Relaxed structures from a DFT study of Sn on Ga's site at the threading edge (a-type) dislocation in GaN (P63mc)

They can include metastable forms and reference structures, such as a clean host or a free molecule. Learned potentials proposed many of the starting structures, and made any amorphous part.

The defect in the dipole's cell (Ga339N340Sn, charge -1), relaxed in r2SCAN:
680
Lattice="27.1054 0 -0.0001 1.511 27.6512 -0.0001 0 0 10.3674" pbc="T T T"
Ga 9.426 1.947 -0.001
Ga 4.124 4.739 0.001
Ga 7.867 4.752 0.002
Ga 19.523 7.013 -0.001
Ga 16.336 7.072 -0.001
Ga 17.973 9.807 0.005
Ga 21.073 9.777 0.004
Ga 14.91 9.94 0.004
Ga 24.163 9.857 0.003
Ga 11.895 10.125 0.004
Ga 27.193 10.052 0.002
Ga 8.967 10.411 -0.001
Ga 19.517 12.548 0.006
Ga 22.576 12.573 0.004
Ga 16.494 12.692 0.006
Ga 25.584 12.773 0.001
Ga 13.498 12.889 0.005
Ga 1.441 13.06 0
Ga 10.524 13.117 0.005
Ga 4.449 13.264 0.002
Ga 7.511 13.282 0.003
Ga 21.035 15.266 0.003
Ga 18.048 15.425 0.006
Ga 24.014 15.477 0
Ga 15.071 15.656 0.007
Ga 26.977 15.77 0
Ga 12.073 15.855 0.008
Ga 2.892 15.972 0.003
Ga 9.042 16.008 0.006
Ga 5.965 16.052 0.004
Ga 19.644 18.099 0.006
Ga 22.412 18.127 0
Ga 16.718 18.41 0.014
Ga 13.687 18.595 0.01
Ga 1.272 18.682 0.001
Ga 10.614 18.74 0.007
Ga 4.376 18.792 0.003
Ga 7.501 18.811 0.005
Ga 15.546 21.278 0.01
Ga 12.319 21.442 0.004
Ga 9.107 21.538 0.002
Ga 5.89 21.556 0
Ga 14.114 24.073 0.002
Ga 10.793 24.226 -0.001
Ga 22.745 26.507 0.004
Ga 15.932 26.663 0.004
Ga 12.547 26.839 0
N 21.6 23.845 1.827
N 17.976 9.816 1.95
N 21.076 9.784 1.948
N 24.169 9.866 1.947
N 11.876 10.138 1.949
N 27.211 10.062 1.945
N 3.036 10.379 1.926
N 8.941 10.414 1.928
N 5.988 10.648 1.904
N 19.523 12.563 1.941
N 22.57 12.588 1.939
N 16.499 12.699 1.947
N 25.578 12.783 1.941
N 13.502 12.903 1.95
N 1.435 13.068 1.938
N 10.528 13.127 1.943
N 4.436 13.291 1.932
N 7.523 13.309 1.934
N 21.034 15.298 1.924
N 18.039 15.423 1.938
N 24.017 15.484 1.932
N 15.068 15.663 1.95
N 26.974 15.781 1.94
N 12.077 15.867 1.949
N 2.885 15.986 1.941
N 9.051 16.023 1.945
N 5.966 16.063 1.943
N 19.567 18.098 1.918
N 22.478 18.153 1.914
N 16.658 18.4 1.949
N 25.373 18.492 1.933
N 1.291 18.689 1.941
N 4.383 18.796 1.946
N 7.503 18.815 1.949
N 18.483 21.047 1.91
N 23.505 21.17 1.921
N 26.61 21.338 1.941
N 2.692 21.482 1.949
N 17.23 23.938 1.916
N 19.529 1.539 1.96
N 16.193 1.586 1.962
N 22.891 1.614 1.959
N 26.271 1.747 1.96
N 12.806 1.759 1.963
N 2.569 1.922 1.965
N 9.415 1.932 1.967
N 5.995 2.096 1.973
N 17.883 4.281 1.958
N 21.169 4.272 1.959
N 14.587 4.37 1.962
N 24.487 4.356 1.959
N 0.74 4.509 1.963
N 11.239 4.54 1.965
N 4.172 4.715 1.972
N 7.817 4.73 1.974
N 19.524 7.013 1.955
N 22.735 7.038 1.955
N 16.323 7.074 1.956
N 13.121 7.209 1.958
N 25.96 7.157 1.955
N 2.095 7.369 1.953
N 9.89 7.412 1.956
N 5.211 7.798 1.954
N 6.779 7.807 1.955
N 14.905 9.95 1.951
N 13.661 18.602 1.951
N 10.607 18.747 1.95
N 15.429 21.281 1.96
N 12.279 21.441 1.956
N 9.098 21.535 1.955
N 5.898 21.55 1.953
N 24.728 23.929 1.95
N 14.038 24.071 1.96
N 28.017 24.095 1.95
N 4.216 24.231 1.956
N 10.77 24.217 1.959
N 7.499 24.274 1.959
N 19.359 26.442 1.966
N 22.793 26.548 1.967
N 15.904 26.668 1.965
N 26.184 26.668 1.956
N 2.463 26.83 1.959
N 12.534 26.826 1.963
N 5.836 26.977 1.964
N 9.172 26.976 1.965
Ga 19.882 19.933 2.499
Ga 22.124 20.002 2.482
Sn 19.176 23.024 2.526
Ga 17.86 0.654 2.581
Ga 21.226 0.714 2.59
Ga 14.463 0.839 2.591
Ga 24.605 0.844 2.587
Ga 0.899 1.012 2.59
Ga 11.079 1.009 2.593
Ga 4.311 1.178 2.589
Ga 7.678 1.178 2.59
Ga 16.222 3.431 2.59
Ga 19.522 3.38 2.589
Ga 22.845 3.444 2.59
Ga 12.879 3.592 2.592
Ga 26.195 3.579 2.591
Ga 2.488 3.759 2.596
Ga 9.498 3.772 2.597
Ga 5.996 3.972 2.597
Ga 17.91 6.121 2.593
Ga 21.136 6.111 2.592
Ga 14.688 6.212 2.593
Ga 24.379 6.189 2.592
Ga 0.532 6.342 2.592
Ga 11.449 6.377 2.593
Ga 3.818 6.536 2.594
Ga 8.175 6.553 2.595
Ga 19.519 8.85 2.597
Ga 16.402 8.913 2.598
Ga 22.649 8.874 2.596
Ga 25.757 8.99 2.597
Ga 13.323 9.051 2.599
Ga 1.698 9.193 2.599
Ga 10.29 9.242 2.6
Ga 4.609 9.553 2.592
Ga 7.377 9.567 2.593
Ga 17.978 11.648 2.598
Ga 21.055 11.613 2.596
Ga 24.128 11.697 2.596
Ga 14.943 11.793 2.599
Ga 27.147 11.903 2.594
Ga 11.941 11.988 2.597
Ga 3.004 12.198 2.594
Ga 8.969 12.234 2.596
Ga 5.985 12.403 2.595
Ga 19.51 14.382 2.595
Ga 22.571 14.406 2.593
Ga 16.493 14.533 2.598
Ga 25.575 14.616 2.591
Ga 13.513 14.75 2.598
Ga 1.435 14.898 2.593
Ga 10.521 14.959 2.598
Ga 4.443 15.094 2.596
Ga 7.501 15.113 2.598
Ga 21.038 17.1 2.579
Ga 18.047 17.245 2.594
Ga 24.004 17.308 2.584
Ga 15.104 17.507 2.6
Ga 26.939 17.617 2.59
Ga 12.097 17.705 2.598
Ga 2.862 17.808 2.593
Ga 9.041 17.847 2.597
Ga 5.948 17.885 2.595
Ga 16.912 20.223 2.6
Ga 25.103 20.311 2.576
Ga 13.814 20.436 2.593
Ga 1.132 20.513 2.583
Ga 4.311 20.624 2.589
Ga 7.496 20.645 2.592
Ga 10.668 20.579 2.593
Ga 23.096 22.981 2.567
Ga 15.638 23.115 2.592
Ga 26.401 23.164 2.579
Ga 2.591 23.314 2.584
Ga 12.379 23.277 2.591
Ga 5.867 23.384 2.589
Ga 9.125 23.371 2.591
Ga 21.131 25.545 2.563
Ga 17.557 25.717 2.577
Ga 24.517 25.752 2.57
Ga 14.184 25.899 2.587
Ga 27.909 25.923 2.583
Ga 4.177 26.069 2.587
Ga 7.504 26.116 2.589
Ga 10.825 26.056 2.59
N 17.914 6.126 4.547
N 21.13 6.117 4.546
N 14.711 6.213 4.546
N 24.352 6.191 4.545
N 0.449 6.332 4.541
N 11.533 6.363 4.544
N 3.561 6.494 4.523
N 8.437 6.511 4.524
N 19.516 8.844 4.541
N 16.403 8.903 4.542
N 22.643 8.867 4.54
N 13.34 9.037 4.541
N 25.741 8.977 4.537
N 1.66 9.172 4.533
N 10.331 9.219 4.537
N 4.537 9.539 4.505
N 7.451 9.553 4.506
N 17.967 11.63 4.538
N 21.055 11.598 4.536
N 24.137 11.679 4.534
N 14.936 11.776 4.541
N 27.154 11.886 4.534
N 11.938 11.969 4.541
N 3.001 12.192 4.526
N 8.975 12.228 4.529
N 5.986 12.367 4.515
N 19.497 14.35 4.527
N 22.585 14.375 4.524
N 16.488 14.521 4.537
N 25.585 14.602 4.529
N 13.507 14.734 4.543
N 1.442 14.887 4.532
N 10.515 14.948 4.538
N 4.45 15.078 4.53
N 7.495 15.096 4.532
N 21.035 17.017 4.496
N 18.074 17.241 4.524
N 23.987 17.296 4.514
N 15.13 17.502 4.546
N 26.923 17.608 4.532
N 12.104 17.695 4.545
N 2.858 17.8 4.536
N 9.039 17.838 4.542
N 5.945 17.877 4.539
N 20.229 19.858 4.543
N 21.805 19.879 4.535
N 24.954 20.301 4.533
N 28.192 20.514 4.541
N 4.298 20.627 4.544
N 7.495 20.647 4.547
N 10.684 20.579 4.55
N 26.34 23.168 4.549
N 2.574 23.328 4.548
N 5.865 23.397 4.55
N 24.497 25.764 4.544
N 27.902 25.945 4.549
N 17.851 0.691 4.551
N 21.211 0.714 4.558
N 14.467 0.854 4.556
N 24.6 0.865 4.552
N 0.896 1.038 4.555
N 11.081 1.03 4.558
N 4.316 1.21 4.561
N 7.673 1.208 4.562
N 19.523 3.397 4.551
N 16.22 3.45 4.552
N 22.838 3.455 4.552
N 12.888 3.604 4.554
N 26.185 3.596 4.552
N 2.474 3.773 4.56
N 9.511 3.782 4.562
N 5.996 4.031 4.574
N 17.099 20.234 4.56
N 13.874 20.435 4.553
N 22.918 22.962 4.556
N 15.738 23.118 4.568
N 12.41 23.285 4.557
N 9.132 23.381 4.553
N 21.054 25.576 4.553
N 17.589 25.729 4.553
N 14.192 25.917 4.555
N 4.178 26.094 4.553
N 7.504 26.135 4.554
N 10.824 26.077 4.557
N 19.167 22.921 4.744
Ga 4.884 7.715 5.089
Ga 7.11 7.728 5.09
Ga 19.525 1.547 5.178
Ga 16.194 1.602 5.178
Ga 22.871 1.611 5.181
Ga 12.819 1.767 5.183
Ga 26.256 1.762 5.181
Ga 2.56 1.941 5.182
Ga 9.426 1.947 5.183
Ga 5.996 2.124 5.18
Ga 17.885 4.287 5.181
Ga 21.165 4.28 5.18
Ga 14.596 4.379 5.18
Ga 24.471 4.362 5.18
Ga 0.715 4.516 5.178
Ga 11.264 4.543 5.179
Ga 4.124 4.739 5.185
Ga 7.867 4.752 5.186
Ga 19.523 7.013 5.183
Ga 22.72 7.039 5.182
Ga 16.336 7.072 5.183
Ga 13.169 7.205 5.181
Ga 25.912 7.154 5.181
Ga 1.946 7.358 5.181
Ga 10.043 7.398 5.183
Ga 17.973 9.807 5.188
Ga 21.073 9.777 5.187
Ga 14.91 9.94 5.188
Ga 24.163 9.857 5.187
Ga 11.895 10.124 5.188
Ga 27.192 10.052 5.186
Ga 3.011 10.377 5.182
Ga 8.967 10.411 5.183
Ga 5.989 10.573 5.171
Ga 19.516 12.547 5.19
Ga 22.576 12.572 5.188
Ga 16.494 12.691 5.19
Ga 25.584 12.773 5.185
Ga 13.498 12.889 5.189
Ga 1.441 13.06 5.184
Ga 10.524 13.117 5.189
Ga 4.449 13.264 5.186
Ga 7.511 13.282 5.187
Ga 21.034 15.264 5.187
Ga 18.047 15.423 5.19
Ga 24.013 15.478 5.183
Ga 15.071 15.655 5.192
Ga 26.977 15.77 5.184
Ga 12.073 15.855 5.192
Ga 2.892 15.972 5.187
Ga 9.041 16.008 5.191
Ga 5.965 16.052 5.188
Ga 19.641 18.095 5.185
Ga 22.409 18.127 5.177
Ga 16.717 18.406 5.198
Ga 25.328 18.482 5.183
Ga 13.687 18.596 5.194
Ga 1.271 18.682 5.185
Ga 10.613 18.74 5.192
Ga 4.375 18.792 5.187
Ga 7.501 18.811 5.189
Ga 18.822 21.089 5.233
Ga 23.224 21.141 5.164
Ga 15.548 21.278 5.19
Ga 26.513 21.333 5.175
Ga 12.32 21.441 5.188
Ga 2.66 21.488 5.18
Ga 9.107 21.538 5.187
Ga 5.89 21.556 5.184
Ga 21.051 23.699 5.201
Ga 17.489 23.891 5.226
Ga 24.581 23.922 5.175
Ga 14.117 24.074 5.188
Ga 27.969 24.105 5.18
Ga 4.204 24.245 5.181
Ga 10.793 24.226 5.186
Ga 7.502 24.285 5.184
Ga 19.35 26.473 5.16
Ga 22.741 26.497 5.166
Ga 15.933 26.658 5.179
Ga 26.155 26.673 5.176
Ga 2.451 26.849 5.18
Ga 12.547 26.838 5.183
Ga 5.837 26.997 5.181
Ga 9.173 26.994 5.182
N 19.526 1.528 7.143
N 16.193 1.583 7.145
N 22.872 1.585 7.145
N 12.813 1.748 7.147
N 26.263 1.738 7.145
N 2.567 1.919 7.149
N 17.884 4.277 7.143
N 21.168 4.267 7.142
N 24.48 4.345 7.143
N 14.588 4.368 7.145
N 0.737 4.505 7.147
N 11.241 4.535 7.149
N 19.525 7.01 7.139
N 22.734 7.035 7.138
N 16.324 7.072 7.14
N 13.121 7.209 7.142
N 25.958 7.153 7.139
N 2.094 7.367 7.137
N 9.892 7.411 7.14
N 5.211 7.798 7.138
N 6.779 7.806 7.138
N 17.976 9.815 7.133
N 21.076 9.782 7.132
N 24.169 9.864 7.13
N 14.905 9.95 7.135
N 11.876 10.139 7.133
N 27.21 10.06 7.128
N 3.035 10.378 7.11
N 8.941 10.414 7.112
N 5.988 10.649 7.088
N 19.523 12.562 7.125
N 22.57 12.586 7.123
N 16.499 12.701 7.131
N 25.579 12.781 7.124
N 13.504 12.907 7.134
N 1.435 13.068 7.122
N 10.529 13.129 7.127
N 4.436 13.291 7.116
N 7.524 13.31 7.118
N 21.033 15.296 7.108
N 18.041 15.426 7.122
N 24.018 15.478 7.115
N 15.074 15.673 7.134
N 26.973 15.782 7.124
N 12.08 15.87 7.133
N 2.885 15.987 7.124
N 9.052 16.025 7.129
N 5.967 16.064 7.127
N 19.566 18.104 7.099
N 22.481 18.134 7.091
N 16.676 18.424 7.133
N 25.367 18.495 7.118
N 13.67 18.61 7.136
N 1.288 18.692 7.125
N 10.612 18.75 7.135
N 4.382 18.798 7.13
N 7.505 18.816 7.133
N 23.478 21.161 7.091
N 15.463 21.286 7.137
N 26.593 21.339 7.124
N 12.296 21.442 7.14
N 2.686 21.483 7.132
N 9.104 21.535 7.139
N 5.897 21.55 7.137
N 24.602 23.909 7.133
N 14.105 24.063 7.146
N 27.98 24.088 7.138
N 4.207 24.228 7.141
N 10.791 24.213 7.146
N 7.503 24.272 7.144
N 19.348 26.451 7.135
N 22.74 26.469 7.137
N 15.926 26.639 7.144
N 26.162 26.648 7.141
N 2.455 26.823 7.143
N 12.543 26.817 7.147
N 5.834 26.974 7.148
N 9.175 26.973 7.149
N 9.418 1.928 7.151
N 5.996 2.093 7.157
N 4.171 4.713 7.156
N 7.818 4.728 7.157
N 18.56 21.125 7.159
N 21.069 23.641 7.171
N 17.468 23.884 7.183
Ga 19.906 19.928 7.704
Ga 22.135 19.967 7.669
Ga 22.951 22.931 7.738
Ga 17.855 0.658 7.769
Ga 21.205 0.672 7.768
Ga 14.47 0.823 7.773
Ga 24.597 0.831 7.771
Ga 0.895 1.007 7.774
Ga 11.082 1.004 7.777
Ga 4.311 1.176 7.773
Ga 7.679 1.175 7.774
Ga 16.221 3.429 7.774
Ga 19.524 3.374 7.774
Ga 22.837 3.428 7.773
Ga 12.882 3.586 7.776
Ga 26.191 3.572 7.775
Ga 2.486 3.757 7.78
Ga 9.499 3.769 7.781
Ga 5.996 3.97 7.781
Ga 17.91 6.118 7.777
Ga 21.136 6.106 7.776
Ga 14.688 6.211 7.777
Ga 24.376 6.183 7.776
Ga 0.53 6.339 7.775
Ga 11.45 6.374 7.777
Ga 3.818 6.535 7.777
Ga 8.175 6.552 7.779
Ga 19.519 8.848 7.78
Ga 16.402 8.912 7.782
Ga 22.649 8.872 7.78
Ga 25.756 8.987 7.781
Ga 13.324 9.051 7.783
Ga 1.698 9.191 7.782
Ga 10.29 9.242 7.784
Ga 4.609 9.553 7.776
Ga 7.377 9.567 7.777
Ga 17.978 11.648 7.782
Ga 21.055 11.611 7.78
Ga 24.128 11.696 7.779
Ga 14.943 11.793 7.783
Ga 27.148 11.902 7.778
Ga 11.943 11.99 7.781
Ga 3.004 12.198 7.778
Ga 8.97 12.235 7.78
Ga 5.985 12.404 7.779
Ga 19.509 14.38 7.78
Ga 22.571 14.405 7.777
Ga 16.495 14.535 7.782
Ga 25.577 14.613 7.775
Ga 13.517 14.756 7.781
Ga 1.434 14.899 7.776
Ga 10.523 14.961 7.781
Ga 4.443 15.095 7.78
Ga 7.502 15.114 7.782
Ga 21.035 17.096 7.762
Ga 18.051 17.247 7.779
Ga 24.008 17.3 7.769
Ga 15.117 17.521 7.783
Ga 26.936 17.62 7.773
Ga 12.104 17.709 7.782
Ga 2.86 17.811 7.777
Ga 9.045 17.849 7.781
Ga 5.948 17.886 7.779
Ga 16.951 20.249 7.786
Ga 25.089 20.314 7.762
Ga 13.837 20.444 7.777
Ga 1.123 20.517 7.767
Ga 4.308 20.626 7.772
Ga 7.498 20.646 7.776
Ga 10.678 20.582 7.777
Ga 19.142 22.908 7.78
Ga 15.726 23.109 7.772
Ga 26.343 23.158 7.758
Ga 2.574 23.312 7.767
Ga 12.413 23.275 7.773
Ga 5.865 23.384 7.772
Ga 9.135 23.37 7.774
Ga 21.048 25.548 7.754
Ga 17.591 25.72 7.775
Ga 24.491 25.735 7.766
Ga 14.197 25.894 7.775
Ga 27.898 25.918 7.769
Ga 4.173 26.067 7.771
Ga 7.505 26.114 7.773
Ga 10.831 26.053 7.774
N 17.851 0.693 9.737
N 21.214 0.714 9.732
N 14.466 0.855 9.736
N 24.601 0.865 9.733
N 0.897 1.038 9.737
N 11.08 1.031 9.74
N 4.316 1.21 9.744
N 7.673 1.208 9.745
N 19.524 3.398 9.734
N 16.22 3.451 9.735
N 22.838 3.456 9.733
N 12.888 3.605 9.737
N 26.185 3.596 9.735
N 2.474 3.773 9.743
N 9.511 3.782 9.745
N 17.914 6.126 9.73
N 21.13 6.117 9.729
N 14.711 6.214 9.73
N 24.352 6.192 9.728
N 0.45 6.332 9.725
N 11.533 6.364 9.727
N 3.561 6.495 9.706
N 8.437 6.511 9.708
N 19.516 8.844 9.725
N 16.403 8.903 9.725
N 22.643 8.868 9.723
N 13.341 9.037 9.725
N 25.741 8.977 9.721
N 1.66 9.172 9.717
N 10.331 9.219 9.72
N 4.537 9.539 9.688
N 7.451 9.553 9.689
N 17.967 11.631 9.721
N 21.054 11.598 9.719
N 24.137 11.679 9.718
N 14.936 11.777 9.724
N 27.154 11.886 9.718
N 11.938 11.969 9.724
N 3.001 12.192 9.709
N 8.975 12.228 9.712
N 5.986 12.368 9.699
N 19.497 14.351 9.711
N 22.585 14.375 9.708
N 16.489 14.522 9.72
N 25.586 14.602 9.713
N 13.508 14.735 9.726
N 1.442 14.887 9.715
N 10.515 14.948 9.722
N 4.45 15.078 9.714
N 7.495 15.096 9.716
N 21.037 17.02 9.68
N 18.077 17.245 9.708
N 23.988 17.295 9.699
N 15.132 17.503 9.727
N 26.925 17.607 9.715
N 12.104 17.695 9.728
N 2.858 17.8 9.719
N 9.039 17.838 9.725
N 5.945 17.877 9.722
N 20.244 19.859 9.738
N 21.819 19.879 9.727
N 17.092 20.237 9.734
N 24.957 20.301 9.718
N 13.874 20.436 9.737
N 28.193 20.515 9.724
N 4.298 20.627 9.727
N 7.496 20.647 9.73
N 10.684 20.579 9.732
N 22.952 22.945 9.682
N 15.728 23.111 9.728
N 26.341 23.169 9.722
N 2.575 23.327 9.729
N 12.41 23.285 9.735
N 5.865 23.397 9.732
N 9.132 23.381 9.734
N 21.056 25.612 9.714
N 17.593 25.752 9.737
N 24.496 25.765 9.732
N 14.194 25.918 9.74
N 27.903 25.946 9.732
N 4.178 26.094 9.736
N 7.504 26.135 9.738
N 10.824 26.077 9.74
N 5.996 4.031 9.757
N 19.195 22.948 9.757
Ga 4.884 7.715 10.272
Ga 7.11 7.728 10.274
Ga 19.528 1.548 10.361
Ga 16.194 1.603 10.363
Ga 22.872 1.614 10.363
Ga 12.819 1.768 10.366
Ga 26.257 1.763 10.364
Ga 2.56 1.941 10.365
Ga 5.996 2.124 10.364
Ga 17.885 4.287 10.364
Ga 21.166 4.281 10.364
Ga 14.596 4.379 10.364
Ga 24.472 4.363 10.363
Ga 0.715 4.517 10.361
Ga 11.264 4.543 10.362
Ga 22.72 7.04 10.366
Ga 13.169 7.205 10.365
Ga 25.912 7.154 10.364
Ga 1.946 7.358 10.365
Ga 10.043 7.398 10.366
Ga 3.011 10.377 10.365
Ga 5.989 10.573 10.355
Ga 25.33 18.481 10.366
Ga 18.821 21.113 10.362
Ga 23.234 21.144 10.358
Ga 26.516 21.336 10.359
Ga 2.661 21.488 10.364
Ga 21.183 23.743 10.355
Ga 17.467 23.901 10.352
Ga 24.592 23.921 10.36
Ga 27.972 24.105 10.359
Ga 4.205 24.246 10.363
Ga 7.502 24.285 10.366
Ga 19.355 26.475 10.364
Ga 26.158 26.676 10.362
Ga 2.452 26.849 10.364
Ga 5.837 26.998 10.365
Ga 9.173 26.994 10.366
